Relaxed surfaces of TiWP2 (Imm2)

Miller indices refer to the conventional cell with roughly a = 3.2 Å, b = 3.3 Å, c = 11.1 Å. A slab's termination, or an adsorbate's site, needn't be the most stable one. Unless it was free, the lattice is the bulk crystal's, which may come from another functional.

A (001) slab (4 P, 2 Ti and 2 W atoms), relaxed in RPBE with the first 5 atoms held:
8
Lattice="3.2424 0 0 0 3.3093 0 0 0 24.0855" pbc="T T F"
Ti 0 0 6.255
P 1.621 1.655 6.978
W 0 1.655 8.87
P 1.621 0 9.852
Ti 1.621 1.655 11.734
P 0 0 12.645
W 1.621 0 14.478
P 0 1.655 15.491

A (001) slab with C added as an adsorbate (1 C, 16 P, 8 Ti and 8 W atoms), relaxed in RPBE with the first 20 atoms held:
33
Lattice="0 6.6186 0 -6.4847 -3.3093 0 0 0 24.0855" pbc="T T F"
P -3.242 -1.655 6.106
P -3.242 1.655 6.106
P 0 1.655 6.106
P 0 4.964 6.106
W -4.864 0 7.118
W -1.621 0 7.118
W -4.864 3.309 7.118
W -1.621 3.309 7.118
P -3.242 0 8.955
P 0 0 8.955
P -3.242 3.309 8.955
P 0 3.309 8.955
Ti -4.864 -1.655 9.852
Ti -4.864 1.655 9.852
Ti -1.621 1.655 9.852
Ti -1.621 4.964 9.852
P -4.864 0 11.734
P -1.621 0 11.734
P -4.864 3.309 11.734
P -1.621 3.309 11.734
W -3.174 1.655 12.675
W -0.068 4.964 12.675
W -0.015 1.655 12.756
W -3.227 4.964 12.756
P -4.863 1.655 14.292
P -4.863 -1.655 14.639
P -1.556 1.655 14.73
P -1.686 4.964 14.73
Ti -6.366 0.137 15.378
Ti -3.361 0.137 15.378
Ti -6.366 3.172 15.378
Ti -3.361 3.172 15.378
C -4.863 1.655 16.131

A (013) slab (6 P, 3 Ti and 3 W atoms), relaxed in RPBE with the first 7 atoms held:
12
Lattice="3.2424 0 0 1.6212 7.4937 0 0 0 20.9259" pbc="T T F"
P 1.621 2.618 6.06
P 3.242 6.915 6.724
Ti 3.242 4.345 6.854
W 3.242 1.232 7.352
P 1.621 4.809 8.599
P 1.621 1.589 9.237
Ti 3.242 6.577 9.244
W 3.242 3.404 9.873
P 1.622 7.02 11.219
Ti 1.622 1.262 11.573
P 1.621 3.604 11.936
W 3.243 5.408 11.934

A (013) slab (6 P, 3 Ti and 3 W atoms), relaxed in RPBE with the first 7 atoms held:
12
Lattice="3.2424 0 0 1.6212 7.4937 0 0 0 20.9259" pbc="T T F"
P 1.621 3.624 6.526
W 3.242 5.422 6.492
Ti 1.621 1.275 6.855
P 1.621 7.034 7.206
W 3.242 3.421 8.599
P 1.621 1.589 9.189
Ti 3.242 6.577 9.181
P 1.621 4.805 9.807
W 3.242 1.233 11.074
Ti 3.242 4.348 11.558
P 3.242 6.916 11.7
P 1.621 2.624 12.36

A (013) slab with C added as an adsorbate (1 C, 12 P, 6 Ti and 6 W atoms), relaxed in RPBE with the first 14 atoms held:
25
Lattice="6.4847 0 0 1.6212 7.4937 0 0 0 20.9259" pbc="T T F"
P 1.621 2.618 6.06
P 4.864 2.618 6.06
P 3.242 6.915 6.724
P 6.485 6.915 6.724
Ti 3.242 4.345 6.854
Ti 6.485 4.345 6.854
W 3.242 1.232 7.352
W 6.485 1.232 7.352
P 1.621 4.809 8.599
P 4.864 4.809 8.599
P 1.621 1.589 9.237
P 4.864 1.589 9.237
Ti 3.242 6.577 9.244
Ti 6.485 6.577 9.244
W 3.227 3.377 9.747
W 6.502 3.377 9.746
P 1.618 7.2 11.23
W 1.623 4.832 11.319
W 4.854 4.765 11.313
P 4.856 7.148 11.381
Ti 1.627 1.547 11.585
Ti 4.851 1.578 11.596
P 3.257 3.298 12.458
P 6.46 3.297 12.45
C 1.616 3.748 13.076

A (013) slab (12 P, 6 Ti and 6 W atoms), relaxed in RPBE with the first 14 atoms held:
24
Lattice="6.4847 0 0 1.6212 7.4937 0 0 0 20.9259" pbc="T T F"
P 1.621 2.618 6.06
P 4.864 2.618 6.06
P 3.242 6.915 6.724
P 6.485 6.915 6.724
Ti 3.242 4.345 6.854
Ti 6.485 4.345 6.854
W 3.242 1.232 7.352
W 6.485 1.232 7.352
P 1.621 4.809 8.599
P 4.864 4.809 8.599
P 1.621 1.589 9.237
P 4.864 1.589 9.237
Ti 3.242 6.577 9.244
Ti 6.485 6.577 9.244
W 3.242 3.368 9.71
W 6.485 3.369 9.711
W 1.621 4.843 11.236
W 4.862 4.843 11.236
P 1.62 7.217 11.338
P 4.863 7.217 11.338
Ti 1.62 1.6 11.582
Ti 4.863 1.601 11.582
P 3.242 3.387 12.316
P 6.484 3.388 12.317

A (103) slab (6 P, 3 Ti and 3 W atoms), relaxed in RPBE with the first 7 atoms held:
12
Lattice="3.3093 0 0 -1.6547 7.4276 0 0 0 20.8736" pbc="T T F"
P 1.655 6.913 6.116
P 0 2.905 6.66
W 0 5.305 6.872
Ti 1.655 1.088 7.278
P 1.655 4.94 8.571
P 0 0.674 9.165
W 0 3.136 9.153
Ti 0 6.322 9.841
P 1.655 2.718 11.081
W 0 1.044 11.464
Ti 0 4.285 11.92
P 1.655 6.104 11.92

A (103) slab (6 P, 3 Ti and 3 W atoms), relaxed in RPBE with the first 7 atoms held:
12
Lattice="3.3093 0 0 -1.6547 7.4276 0 0 0 20.8736" pbc="T T F"
Ti 0 4.31 6.473
P 1.655 6.123 6.476
W 0 1.062 6.911
P 1.655 2.734 7.293
Ti 0 6.362 8.571
P 0 0.674 9.209
W 0 3.136 9.22
P 1.655 4.938 9.67
Ti 1.655 1.106 11.09
W 0 5.323 11.409
P 0 2.938 11.703
P 1.655 6.908 12.202

A (103) slab with C added as an adsorbate (1 C, 12 P, 6 Ti and 6 W atoms), relaxed in RPBE with the first 14 atoms held:
25
Lattice="6.6186 0 0 -1.6547 7.4276 0 0 0 20.8736" pbc="T T F"
P 1.655 6.913 6.116
P 4.964 6.913 6.116
P 0 2.905 6.66
P 3.309 2.905 6.66
W 0 5.305 6.872
W 3.309 5.305 6.872
Ti 1.655 1.088 7.278
Ti 4.964 1.088 7.278
P 1.655 4.94 8.571
P 4.964 4.94 8.571
P 0 0.674 9.165
P 3.309 0.674 9.165
W 0 3.136 9.153
W 3.309 3.136 9.153
Ti -0.002 6.327 9.882
Ti 3.313 6.315 9.882
P 1.652 3.01 10.757
P 4.968 2.653 11.158
W 0.251 1.104 11.528
W 3.059 1.125 11.525
P 1.646 6.122 11.935
P 4.982 6.075 11.911
Ti 3.217 4.159 12.139
Ti 0.095 4.14 12.152
C 1.655 2.506 12.564

A (103) slab (12 P, 6 Ti and 6 W atoms), relaxed in RPBE with the first 14 atoms held:
24
Lattice="6.6186 0 0 -1.6547 7.4276 0 0 0 20.8736" pbc="T T F"
P 1.655 6.913 6.116
P 4.964 6.913 6.116
P 0 2.905 6.66
P 3.309 2.905 6.66
W 0 5.305 6.872
W 3.309 5.305 6.872
Ti 1.655 1.088 7.278
Ti 4.964 1.088 7.278
P 1.655 4.94 8.571
P 4.964 4.94 8.571
P 0 0.674 9.165
P 3.309 0.674 9.165
W 0 3.136 9.153
W 3.309 3.136 9.153
Ti 0 6.321 9.843
Ti 3.309 6.321 9.843
P 1.655 2.719 11.079
P 4.964 2.719 11.08
W 0.001 1.044 11.465
W 3.309 1.044 11.465
Ti 0 4.284 11.924
Ti 3.309 4.284 11.924
P 1.655 6.104 11.92
P 4.964 6.103 11.92

A (001) slab with H added as an adsorbate (1 H, 16 P, 8 Ti and 8 W atoms), relaxed in r2SCAN with the first 20 atoms held:
33
Lattice="0 6.5642 0 -6.4312 -3.2821 0 0 0 24.0175" pbc="T T F"
P -3.216 -1.641 6.111
P -3.216 1.641 6.111
P 0 1.641 6.111
P 0 4.923 6.111
W -4.823 0 7.11
W -1.608 0 7.11
W -4.823 3.282 7.11
W -1.608 3.282 7.11
P -3.216 0 8.93
P 0 0 8.93
P -3.216 3.282 8.93
P 0 3.282 8.93
Ti -4.823 -1.641 9.824
Ti -4.823 1.641 9.824
Ti -1.608 1.641 9.824
Ti -1.608 4.923 9.824
P -4.823 0 11.694
P -1.608 0 11.694
P -4.823 3.282 11.694
P -1.608 3.282 11.694
W -3.202 1.641 12.659
W -0.014 1.641 12.659
W -3.202 4.923 12.659
W -0.014 4.923 12.659
P -4.823 -1.633 14.458
P -4.823 1.633 14.458
P -1.608 1.641 14.632
P -1.608 4.923 14.632
Ti -6.42 0 15.146
Ti -3.227 0 15.146
Ti -6.295 3.282 15.351
Ti -3.352 3.282 15.351
H -4.823 3.282 16.607

A (001) slab with H added as an adsorbate (1 H, 16 P, 8 Ti and 8 W atoms), relaxed in r2SCAN with the first 20 atoms held:
33
Lattice="0 6.5642 0 -6.4312 -3.2821 0 0 0 24.0175" pbc="T T F"
P -3.216 -1.641 6.111
P -3.216 1.641 6.111
P 0 1.641 6.111
P 0 4.923 6.111
W -4.823 0 7.11
W -1.608 0 7.11
W -4.823 3.282 7.11
W -1.608 3.282 7.11
P -3.216 0 8.93
P 0 0 8.93
P -3.216 3.282 8.93
P 0 3.282 8.93
Ti -4.823 -1.641 9.824
Ti -4.823 1.641 9.824
Ti -1.608 1.641 9.824
Ti -1.608 4.923 9.824
P -4.823 0 11.694
P -1.608 0 11.694
P -4.823 3.282 11.694
P -1.608 3.282 11.694
W 0 1.642 12.648
W 0 4.923 12.648
W -3.216 -1.641 12.665
W -3.216 1.641 12.665
P -4.818 -1.658 14.544
P -1.614 1.624 14.544
P -4.818 1.658 14.544
P -1.614 4.94 14.544
Ti 0 3.282 15.106
Ti -3.22 0 15.228
Ti -3.211 3.282 15.228
Ti 0 0 15.378
H 0 0 17.162

A (001) slab (16 P, 8 Ti and 8 W atoms), relaxed in HSE06+D4 with the first 20 atoms held:
32
Lattice="0 6.5642 0 -6.4312 -3.2821 0 0 0 24.0175" pbc="T T F"
P -3.216 -1.641 6.111
P -3.216 1.641 6.111
P 0 1.641 6.111
P 0 4.923 6.111
W -4.823 0 7.11
W -1.608 0 7.11
W -4.823 3.282 7.11
W -1.608 3.282 7.11
P -3.216 0 8.93
P 0 0 8.93
P -3.216 3.282 8.93
P 0 3.282 8.93
Ti -4.823 -1.641 9.824
Ti -4.823 1.641 9.824
Ti -1.608 1.641 9.824
Ti -1.608 4.923 9.824
P -4.823 0 11.694
P -1.608 0 11.694
P -4.823 3.282 11.694
P -1.608 3.282 11.694
W -3.216 -1.641 12.624
W -3.216 1.641 12.624
W 0 1.641 12.624
W 0 4.923 12.624
P -4.823 -1.641 14.495
P -4.823 1.641 14.495
P -1.608 1.641 14.495
P -1.608 4.923 14.495
Ti -3.216 0 15.122
Ti 0 0 15.122
Ti -3.216 3.282 15.122
Ti 0 3.282 15.122

A (001) slab with H added as an adsorbate (1 H, 16 P, 8 Ti and 8 W atoms), relaxed in HSE06+D4 with the first 20 atoms held:
33
Lattice="0 6.5642 0 -6.4312 -3.2821 0 0 0 24.0175" pbc="T T F"
P -3.216 -1.641 6.111
P -3.216 1.641 6.111
P 0 1.641 6.111
P 0 4.923 6.111
W -4.823 0 7.11
W -1.608 0 7.11
W -4.823 3.282 7.11
W -1.608 3.282 7.11
P -3.216 0 8.93
P 0 0 8.93
P -3.216 3.282 8.93
P 0 3.282 8.93
Ti -4.823 -1.641 9.824
Ti -4.823 1.641 9.824
Ti -1.608 1.641 9.824
Ti -1.608 4.923 9.824
P -4.823 0 11.694
P -1.608 0 11.694
P -4.823 3.282 11.694
P -1.608 3.282 11.694
W -3.205 1.645 12.63
W -0.011 1.637 12.63
W -3.205 4.919 12.63
W -0.011 4.927 12.63
P -4.823 -1.656 14.409
P -4.823 1.656 14.409
P -1.608 1.641 14.587
P -1.608 4.923 14.587
Ti -6.41 0 15.019
Ti -3.237 0 15.019
Ti -6.295 3.282 15.286
Ti -3.352 3.282 15.286
H -4.823 3.282 16.535
